Relaxed structures: Fm-3m Au(110) on P63/mmc Mg3BN3(10-12)

10 cells of Au(110) on 2 of Mg3BN3(10-12), with [1-1-1] along [1-210]; the film is strained by +4.3% and −3.3% in the plane and −0.2% along its normal. The learned potential PET-MAD placed the film on the substrate, for up to three pairs of terminations. DFT then relaxed up to 6 Å on each side of the interface, with the rest of the substrate held and the rest of the film rigid, and the same atoms of each slab alone.

The interface (Au80B28Mg84N84), relaxed in r2SCAN+rVV10:
276
Lattice="-7.0422 0 0 -3.5211 -17.1135 0 0 0 46.08" pbc="T T F"
N -5.288 -3.284 7.09
N -1.767 -3.284 7.09
Mg -7.049 -2.649 7.609
Mg -3.528 -2.649 7.609
Mg -5.291 -5.099 7.722
Mg -1.77 -5.099 7.722
N -7.051 -5.621 8.735
N -3.53 -5.621 8.735
N -8.802 -13.736 8.961
N -5.281 -13.736 8.961
B -8.802 -15.018 9.267
B -5.281 -15.018 9.267
B -7.042 -6.846 9.271
B -3.521 -6.846 9.271
Mg -7.042 -0.16 9.313
Mg -3.521 -0.16 9.313
Mg -7.042 -13.139 9.616
Mg -3.521 -13.139 9.616
N -8.801 -16.303 9.682
N -5.28 -16.303 9.682
N -7.046 -2.096 9.666
N -3.525 -2.096 9.666
N -7.039 -8.002 9.911
N -3.518 -8.002 9.911
Mg -7.047 -4.068 10.22
Mg -3.526 -4.068 10.22
Mg -5.284 -1.931 10.704
Mg -1.763 -1.931 10.704
Mg -7.04 -9.889 10.763
Mg -3.519 -9.889 10.763
Mg -5.279 -7.883 10.962
Mg -1.757 -7.883 10.962
N -5.285 -4.147 11.502
N -1.764 -4.147 11.502
N -7.041 -12.733 11.645
N -3.519 -12.733 11.645
N -8.801 -9.897 11.61
N -5.28 -9.897 11.61
Mg -8.802 -16.223 11.829
Mg -5.281 -16.223 11.829
B -7.041 -13.993 12.115
B -3.52 -13.993 12.115
B -5.284 -5.369 12.051
B -1.763 -5.369 12.051
Mg -8.802 -11.796 12.341
Mg -5.28 -11.796 12.341
N -5.283 -1.004 12.539
N -1.762 -1.004 12.539
N -7.041 -15.255 12.555
N -3.52 -15.255 12.555
N -5.281 -6.598 12.594
N -1.76 -6.598 12.594
Mg -5.283 -2.887 13.303
Mg -1.762 -2.887 13.303
Mg -8.803 -9.168 13.519
Mg -5.282 -9.168 13.519
Mg -7.042 -0.612 13.519
Mg -3.521 -0.612 13.519
Mg -7.042 -6.907 13.745
Mg -3.521 -6.907 13.745
N -8.803 -11.652 14.467
N -5.282 -11.652 14.467
N -7.042 -8.806 14.469
N -3.521 -8.806 14.469
N -7.042 -3.095 14.467
N -3.521 -3.095 14.467
Mg -7.042 -15.101 14.694
Mg -3.521 -15.101 14.694
B -8.803 -12.904 14.944
B -5.282 -12.904 14.944
B -7.042 -4.347 14.944
B -3.521 -4.347 14.944
Mg -7.042 -10.706 15.194
Mg -3.521 -10.706 15.194
N -7.042 -17.001 15.419
N -3.521 -17.001 15.419
N -8.803 -14.155 15.421
N -5.282 -14.155 15.421
N -7.042 -5.598 15.421
N -3.521 -5.598 15.421
Mg -7.042 -1.787 16.143
Mg -3.521 -1.787 16.143
Mg -8.803 -16.639 16.369
Mg -5.282 -16.639 16.369
Mg -7.042 -8.082 16.369
Mg -3.521 -8.082 16.369
Mg -5.282 -5.82 16.594
Mg -1.761 -5.82 16.594
N -7.042 -10.565 17.316
N -3.521 -10.565 17.316
N -5.282 -7.72 17.318
N -1.76 -7.72 17.318
N -5.282 -2.009 17.316
N -1.761 -2.009 17.316
Mg -8.803 -14.014 17.543
Mg -5.282 -14.014 17.543
B -7.042 -11.817 17.793
B -3.521 -11.817 17.793
B -5.282 -3.26 17.793
B -1.76 -3.26 17.793
Mg -8.803 -9.619 18.043
Mg -5.282 -9.619 18.043
N -8.803 -15.914 18.268
N -5.282 -15.914 18.268
N -7.042 -13.068 18.27
N -3.521 -13.068 18.27
N -5.282 -4.512 18.27
N -1.76 -4.512 18.27
Mg -5.282 -0.7 18.993
Mg -1.761 -0.7 18.993
Mg -7.042 -15.552 19.218
Mg -3.521 -15.552 19.218
Mg -5.282 -6.995 19.218
Mg -1.761 -6.995 19.218
Mg -7.042 -4.733 19.443
Mg -3.521 -4.733 19.443
N -8.803 -9.479 20.165
N -5.282 -9.479 20.165
N -7.042 -6.633 20.168
N -3.521 -6.633 20.168
N -7.042 -0.922 20.165
N -3.521 -0.922 20.165
Mg -7.042 -12.928 20.393
Mg -3.521 -12.928 20.393
B -8.803 -10.73 20.642
B -5.282 -10.73 20.642
B -7.042 -2.173 20.642
B -3.521 -2.173 20.642
Mg -7.042 -8.533 20.892
Mg -3.521 -8.533 20.892
N -7.042 -14.827 21.117
N -3.521 -14.827 21.117
N -8.803 -11.982 21.12
N -5.282 -11.982 21.12
N -7.042 -3.425 21.12
N -3.521 -3.425 21.12
Mg -7.042 -16.727 21.842
Mg -3.521 -16.727 21.842
Mg -8.809 -14.402 22.06
Mg -5.277 -14.435 22.064
Mg -7.031 -5.888 22.082
Mg -3.523 -5.931 22.091
Mg -5.265 -3.652 22.319
Mg -1.769 -3.657 22.31
N -8.806 -17.022 22.896
N -5.28 -16.984 22.889
N -7.029 -8.428 23.02
N -3.524 -8.374 23.002
N -1.759 -5.547 23.016
N -5.273 -5.534 23.057
Mg -5.304 -11.868 23.344
Mg -8.857 -11.845 23.359
B -5.244 -1.131 23.432
B -1.766 -1.102 23.406
B -7.051 -9.678 23.517
B -3.55 -9.626 23.487
Mg -1.745 -7.459 23.727
Mg -5.288 -7.441 23.761
N -1.762 -2.328 23.929
N -8.855 -13.765 24.026
N -5.27 -13.783 24.016
N -7.072 -10.929 23.997
N -3.583 -10.872 23.973
N -5.217 -2.354 23.969
Mg -8.831 -15.767 24.54
Mg -5.276 -15.769 24.56
Mg -7.061 -13.769 24.97
Mg -5.231 -4.862 25.03
Mg -1.76 -4.945 24.992
Mg -7.028 -2.535 25.035
Mg -3.549 -13.758 25.12
Mg -3.463 -2.548 25.188
N -7.061 -15.865 25.503
N -3.523 -15.903 25.574
N -1.732 -7.054 25.809
N -5.256 -7.1 25.87
N -7.051 -4.355 25.896
N -3.46 -4.411 26.037
Mg -7.157 -10.66 26.129
Mg -3.613 -10.526 26.078
B -10.53 -17.084 26.17
B -7.025 -17.015 26.153
B -1.777 -8.357 26.167
B -5.345 -8.373 26.278
N -8.886 -9.656 26.376
N -5.422 -9.674 26.556
Mg -7.017 -6.238 26.657
N -6.997 -1.2 26.723
N -3.441 -1.116 26.733
Mg -3.487 -6.332 26.783
Au -6.564 -13.211 27.574
Mg -7.154 -3.335 27.662
Au -3.944 -12.547 27.861
Mg -3.375 -3.589 27.913
Mg -5.198 -1.224 27.868
Mg -1.683 -0.902 27.942
Au -9.123 -14.525 27.977
N -5.272 -3.183 28.498
Au -8.444 -11.731 28.719
Au -4.848 -15.099 28.796
Au -5.608 -10.258 28.777
N -1.75 -2.759 28.837
Au -3.251 -8.391 28.933
Au -5.657 -5.273 28.966
Au -8.021 -6.77 29.061
Au -7.259 -16.236 29.194
Au -9.999 -16.687 29.737
Au -7.988 -9.387 30.183
Au -5.646 -7.693 30.201
Au -5.834 -12.673 30.328
Au -3.275 -5.905 30.279
Au -3.429 -10.983 30.37
Au -0.936 -4.047 30.367
Au -2.692 -1.387 30.393
Au -5.38 -2.447 30.459
Au -8.3 -14.122 30.573
Au -5.922 -15.281 31.683
Au -5.731 -10.11 31.722
Au -8.295 -17.006 31.829
Au -3.639 -13.538 31.782
Au -8.181 -11.719 31.843
Au -3.269 -8.48 31.807
Au -5.561 -5.074 31.816
Au -0.352 -1.28 31.83
Au -7.91 -6.669 31.872
Au -3.141 -3.609 31.936
Au -3.714 -16.008 33.208
Au -5.913 -12.691 33.247
Au -8.005 -9.235 33.22
Au -5.589 -7.618 33.208
Au -7.703 -4.072 33.237
Au -8.34 -14.425 33.284
Au -3.47 -10.99 33.285
Au -3.187 -6.007 33.261
Au -5.234 -2.413 33.28
Au -2.646 -0.718 33.253
Au -8.547 -16.978 34.708
Au -6.083 -15.266 34.708
Au -3.618 -13.555 34.708
Au -8.195 -11.844 34.708
Au -5.731 -10.132 34.708
Au -3.266 -8.421 34.708
Au -7.843 -6.71 34.708
Au -5.379 -4.998 34.708
Au -2.914 -3.287 34.708
Au -0.449 -1.576 34.708
Au -3.794 -16.12 36.125
Au -8.372 -14.409 36.125
Au -5.907 -12.698 36.125
Au -3.442 -10.986 36.125
Au -8.02 -9.275 36.125
Au -5.555 -7.564 36.125
Au -3.09 -5.852 36.125
Au -7.668 -4.141 36.125
Au -5.203 -2.43 36.125
Au -2.738 -0.718 36.125
Au -8.55 -16.983 37.691
Au -6.085 -15.271 37.691
Au -3.621 -13.56 37.691
Au -8.198 -11.849 37.691
Au -5.733 -10.137 37.691
Au -3.268 -8.426 37.691
Au -7.846 -6.715 37.691
Au -5.381 -5.003 37.691
Au -2.916 -3.292 37.691
Au -0.452 -1.581 37.691
Au -3.796 -16.128 38.964
Au -8.373 -14.417 38.964
Au -5.908 -12.705 38.964
Au -3.444 -10.994 38.964
Au -8.021 -9.283 38.964
Au -5.556 -7.571 38.964
Au -3.092 -5.86 38.964
Au -7.669 -4.149 38.964
Au -5.204 -2.437 38.964
Au -2.74 -0.726 38.964

The strained slab of Fm-3m Au(110) alone (Au80), relaxed in r2SCAN+rVV10:
80
Lattice="-7.0422 0 0 -3.5211 -17.1135 0 0 0 24" pbc="T T F"
Au -7.151 -13.747 6.663
Au -9.766 -14.787 6.77
Au -4.548 -12.73 6.772
Au -5.238 -15.616 7.406
Au -9.097 -11.908 7.44
Au -6.552 -10.839 7.389
Au -7.757 -16.642 7.497
Au -7.984 -6.212 7.637
Au -5.457 -5.31 7.621
Au -4.003 -10.022 7.837
Au -3.439 -7.157 7.806
Au -2.969 -4.346 7.778
Au -6.809 -0.331 7.847
Au -2.312 -1.348 8.194
Au -8.482 -9.171 8.377
Au -5.971 -8.029 8.422
Au -7.46 -3.562 8.448
Au -4.932 -2.35 8.549
Au -8.406 -14.39 9.081
Au -5.946 -12.924 9.088
Au -8.513 -17.053 10.214
Au -6.016 -15.458 10.223
Au -8.303 -11.759 10.21
Au -5.797 -10.175 10.205
Au -3.629 -13.577 10.332
Au -3.378 -8.478 10.258
Au -7.889 -6.867 10.297
Au -5.383 -4.905 10.316
Au -2.863 -3.258 10.289
Au -0.38 -1.548 10.294
Au -3.767 -16.156 11.634
Au -3.489 -10.996 11.638
Au -5.561 -7.559 11.646
Au -3.103 -5.881 11.61
Au -7.705 -4.218 11.648
Au -8.062 -9.343 11.661
Au -5.175 -2.418 11.692
Au -2.708 -0.725 11.666
Au -8.367 -14.454 11.76
Au -5.923 -12.691 11.759
Au -8.552 -16.996 13.132
Au -6.087 -15.285 13.132
Au -3.622 -13.573 13.132
Au -8.2 -11.862 13.132
Au -5.735 -10.151 13.132
Au -3.27 -8.439 13.132
Au -7.848 -6.728 13.132
Au -5.383 -5.016 13.132
Au -2.918 -3.305 13.132
Au -0.453 -1.594 13.132
Au -3.799 -16.139 14.55
Au -8.376 -14.427 14.55
Au -5.911 -12.716 14.55
Au -3.446 -11.005 14.55
Au -8.024 -9.293 14.55
Au -5.559 -7.582 14.55
Au -3.094 -5.871 14.55
Au -7.672 -4.159 14.55
Au -5.207 -2.448 14.55
Au -2.742 -0.737 14.55
Au -8.555 -17.001 16.115
Au -6.09 -15.289 16.115
Au -3.625 -13.578 16.115
Au -8.202 -11.867 16.115
Au -5.738 -10.155 16.115
Au -3.273 -8.444 16.115
Au -7.85 -6.733 16.115
Au -5.386 -5.021 16.115
Au -2.921 -3.31 16.115
Au -0.456 -1.599 16.115
Au -3.8 -16.146 17.388
Au -8.378 -14.435 17.388
Au -5.913 -12.723 17.388
Au -3.448 -11.012 17.388
Au -8.025 -9.301 17.388
Au -5.561 -7.59 17.388
Au -3.096 -5.878 17.388
Au -7.673 -4.167 17.388
Au -5.208 -2.455 17.388
Au -2.744 -0.744 17.388

The interface (Au80B28Mg84N84), relaxed in r2SCAN+rVV10:
276
Lattice="-7.0422 0 0 -3.5211 -17.1135 0 0 0 44.8" pbc="T T F"
Mg -8.769 -11.782 6.889
Mg -5.248 -11.782 6.889
Mg -7.005 -9.186 6.872
Mg -3.484 -9.186 6.872
N -7.007 -11.092 7.501
N -3.486 -11.092 7.501
N -8.772 -13.716 7.707
N -5.251 -13.716 7.707
B -8.865 -15.024 7.964
B -5.344 -15.024 7.964
N -6.073 -5.48 8.023
N -2.552 -5.48 8.023
Mg -3.717 -0.38 8.025
Mg -0.196 -0.38 8.025
B -6.548 -6.687 8.149
B -3.027 -6.687 8.149
N -8.975 -16.305 8.341
N -5.454 -16.305 8.341
Mg -7.016 -12.998 8.529
Mg -3.495 -12.998 8.529
N -6.916 -7.985 8.469
N -3.395 -7.985 8.469
Mg -7.78 -4.31 8.476
Mg -4.259 -4.31 8.476
N -7.369 -2.257 8.541
N -3.848 -2.257 8.541
Mg -6.945 -10.118 9.453
Mg -3.424 -10.118 9.453
Mg -5.608 -2.234 9.627
Mg -2.087 -2.234 9.627
Mg -8.654 -7.935 9.711
Mg -5.133 -7.935 9.711
N -8.71 -9.915 10.407
N -5.189 -9.915 10.407
Mg -8.843 -16.325 10.54
Mg -5.322 -16.325 10.54
N -5.22 -4.166 10.535
N -1.699 -4.166 10.535
N -6.985 -12.799 10.567
N -3.464 -12.799 10.567
B -5.28 -5.417 10.926
B -1.759 -5.417 10.926
B -7.031 -14.077 10.967
B -3.51 -14.077 10.967
Mg -8.742 -11.79 11.175
Mg -5.221 -11.79 11.175
N -7.08 -15.353 11.35
N -3.558 -15.353 11.35
N -5.276 -6.709 11.383
N -1.755 -6.709 11.383
N -5.312 -1.039 11.356
N -1.79 -1.039 11.356
Mg -5.254 -2.926 12.149
Mg -1.733 -2.926 12.149
Mg -8.803 -9.168 12.327
Mg -5.282 -9.168 12.327
Mg -7.042 -0.612 12.327
Mg -3.521 -0.612 12.327
Mg -7.042 -6.907 12.553
Mg -3.521 -6.907 12.553
N -8.803 -11.652 13.275
N -5.282 -11.652 13.275
N -7.042 -8.806 13.277
N -3.521 -8.806 13.277
N -7.042 -3.095 13.275
N -3.521 -3.095 13.275
Mg -7.042 -15.101 13.502
Mg -3.521 -15.101 13.502
B -8.803 -12.904 13.752
B -5.282 -12.904 13.752
B -7.042 -4.347 13.752
B -3.521 -4.347 13.752
Mg -7.042 -10.706 14.002
Mg -3.521 -10.706 14.002
N -7.042 -17.001 14.227
N -3.521 -17.001 14.227
N -8.803 -14.155 14.229
N -5.282 -14.155 14.229
N -7.042 -5.598 14.229
N -3.521 -5.598 14.229
Mg -7.042 -1.787 14.951
Mg -3.521 -1.787 14.951
Mg -8.803 -16.639 15.177
Mg -5.282 -16.639 15.177
Mg -7.042 -8.082 15.177
Mg -3.521 -8.082 15.177
Mg -5.282 -5.82 15.402
Mg -1.761 -5.82 15.402
N -7.042 -10.565 16.124
N -3.521 -10.565 16.124
N -5.282 -7.72 16.126
N -1.76 -7.72 16.126
N -5.282 -2.009 16.124
N -1.761 -2.009 16.124
Mg -8.803 -14.014 16.351
Mg -5.282 -14.014 16.351
B -7.042 -11.817 16.601
B -3.521 -11.817 16.601
B -5.282 -3.26 16.601
B -1.76 -3.26 16.601
Mg -8.803 -9.619 16.851
Mg -5.282 -9.619 16.851
N -8.803 -15.914 17.076
N -5.282 -15.914 17.076
N -7.042 -13.068 17.078
N -3.521 -13.068 17.078
N -5.282 -4.512 17.078
N -1.76 -4.512 17.078
Mg -5.282 -0.7 17.801
Mg -1.761 -0.7 17.801
Mg -7.042 -15.552 18.026
Mg -3.521 -15.552 18.026
Mg -5.282 -6.995 18.026
Mg -1.761 -6.995 18.026
Mg -7.042 -4.733 18.251
Mg -3.521 -4.733 18.251
N -8.803 -9.479 18.973
N -5.282 -9.479 18.973
N -7.042 -6.633 18.975
N -3.521 -6.633 18.975
N -7.042 -0.922 18.973
N -3.521 -0.922 18.973
Mg -7.042 -12.928 19.201
Mg -3.521 -12.928 19.201
B -8.803 -10.73 19.45
B -5.282 -10.73 19.45
B -7.042 -2.173 19.45
B -3.521 -2.173 19.45
Mg -7.042 -8.533 19.7
Mg -3.521 -8.533 19.7
N -7.042 -14.827 19.925
N -3.521 -14.827 19.925
N -8.803 -11.982 19.928
N -5.282 -11.982 19.928
N -7.042 -3.425 19.928
N -3.521 -3.425 19.928
Mg -7.042 -16.727 20.65
Mg -3.521 -16.727 20.65
Mg -8.794 -14.422 20.844
Mg -5.288 -14.433 20.856
Mg -7.055 -5.919 20.912
Mg -3.536 -5.879 20.879
Mg -5.285 -3.596 21.126
Mg -1.761 -3.59 21.137
N -3.535 -8.315 21.823
N -7.049 -8.249 21.835
N -8.787 -17.04 21.858
N -5.29 -17.023 21.864
N -5.286 -5.487 21.885
N -1.791 -5.48 21.885
Mg -8.699 -11.809 21.999
Mg -5.317 -11.815 22
B -3.513 -9.606 22.168
B -7.026 -9.518 22.251
B -5.277 -1.157 22.409
B -1.792 -1.139 22.418
N -3.489 -10.892 22.535
Mg -5.259 -7.368 22.637
Mg -1.799 -7.372 22.611
N -8.728 -13.705 22.734
N -7 -10.79 22.665
N -5.285 -13.706 22.75
N -5.287 -2.394 22.935
N -1.806 -2.375 22.95
Mg -8.773 -15.642 23.46
Mg -5.234 -15.64 23.485
Mg -3.48 -13.322 23.517
Mg -5.309 -4.617 23.724
Mg -1.869 -4.636 23.744
Mg -7.012 -13.51 23.817
Mg -7.076 -2.452 24.237
Mg -3.551 -2.389 24.354
N -3.479 -15.808 24.582
Mg -3.454 -10.629 24.562
N -7.028 -15.484 24.685
Mg -6.979 -10.637 24.738
N -1.824 -7.309 24.719
N -7.119 -4.472 24.686
N -5.265 -7.318 24.779
N -3.603 -4.426 24.843
B -1.778 -8.591 25.134
B -10.39 -17.005 25.22
B -6.922 -16.735 25.203
B -5.222 -8.602 25.166
Mg -7.074 -6.433 25.328
N -3.446 -12.516 25.384
N -8.768 -9.9 25.369
N -5.174 -9.91 25.424
Mg -3.519 -6.369 25.58
N -3.24 -0.861 25.622
N -6.98 -12.485 25.732
N -6.693 -1.11 25.684
Mg -3.462 -14.409 26.025
Mg -5.092 -11.898 26.279
Mg -8.871 -11.807 26.358
Mg -7.008 -14.412 26.517
Au -7.244 -4.201 26.782
Au -4.272 -3.975 26.801
Au -5.986 -1.763 27.583
Au -3.417 -0.245 27.711
Au -2.118 -8.335 27.944
Au -4.718 -15.513 28.023
Au -4.427 -9.88 28.012
Au -7.019 -6.685 28.11
Au -9.228 -13.913 28.192
Au -6.891 -11.986 28.165
Au -2.308 -5.268 28.326
Au -4.399 -7.129 28.751
Au -9.349 -16.488 29.128
Au -9.205 -10.997 29.219
Au -6.78 -9.272 29.218
Au -6.067 -4.234 29.213
Au -3.671 -2.677 29.15
Au -1.196 -1.037 29.213
Au -4.455 -12.705 29.258
Au -6.895 -14.638 29.387
Au -1.417 -3.523 30.565
Au -5.97 -1.739 30.647
Au -3.494 -0.074 30.586
Au -1.879 -8.403 30.746
Au -3.857 -5.114 30.709
Au -4.524 -15.343 30.806
Au -6.759 -11.861 30.822
Au -4.332 -10.097 30.761
Au -6.365 -6.739 30.779
Au -9.173 -13.581 30.875
Au -9.295 -16.266 32.094
Au -4.078 -7.591 32.143
Au -1.607 -5.907 32.13
Au -6.191 -4.183 32.149
Au -3.675 -2.509 32.132
Au -1.241 -0.823 32.125
Au -6.88 -14.532 32.175
Au -4.447 -12.745 32.161
Au -9.041 -10.998 32.166
Au -6.575 -9.292 32.15
Au -7.064 -17.037 33.603
Au -4.599 -15.325 33.603
Au -9.177 -13.614 33.603
Au -6.712 -11.903 33.603
Au -4.247 -10.191 33.603
Au -1.782 -8.48 33.603
Au -6.36 -6.769 33.603
Au -3.895 -5.057 33.603
Au -1.43 -3.346 33.603
Au -6.008 -1.635 33.603
Au -9.353 -16.18 35.021
Au -6.888 -14.468 35.021
Au -4.423 -12.757 35.021
Au -9.001 -11.046 35.021
Au -6.536 -9.334 35.021
Au -4.071 -7.623 35.021
Au -1.607 -5.911 35.021
Au -6.184 -4.2 35.021
Au -3.719 -2.489 35.021
Au -1.254 -0.777 35.021
Au -7.066 -17.042 36.586
Au -4.602 -15.33 36.586
Au -9.179 -13.619 36.586
Au -6.714 -11.908 36.586
Au -4.25 -10.196 36.586
Au -1.785 -8.485 36.586
Au -6.362 -6.774 36.586
Au -3.898 -5.062 36.586
Au -1.433 -3.351 36.586
Au -6.01 -1.64 36.586
Au -9.354 -16.187 37.859
Au -6.89 -14.476 37.859
Au -4.425 -12.764 37.859
Au -9.002 -11.053 37.859
Au -6.537 -9.342 37.859
Au -4.073 -7.63 37.859
Au -1.608 -5.919 37.859
Au -6.185 -4.208 37.859
Au -3.721 -2.496 37.859
Au -1.256 -0.785 37.859
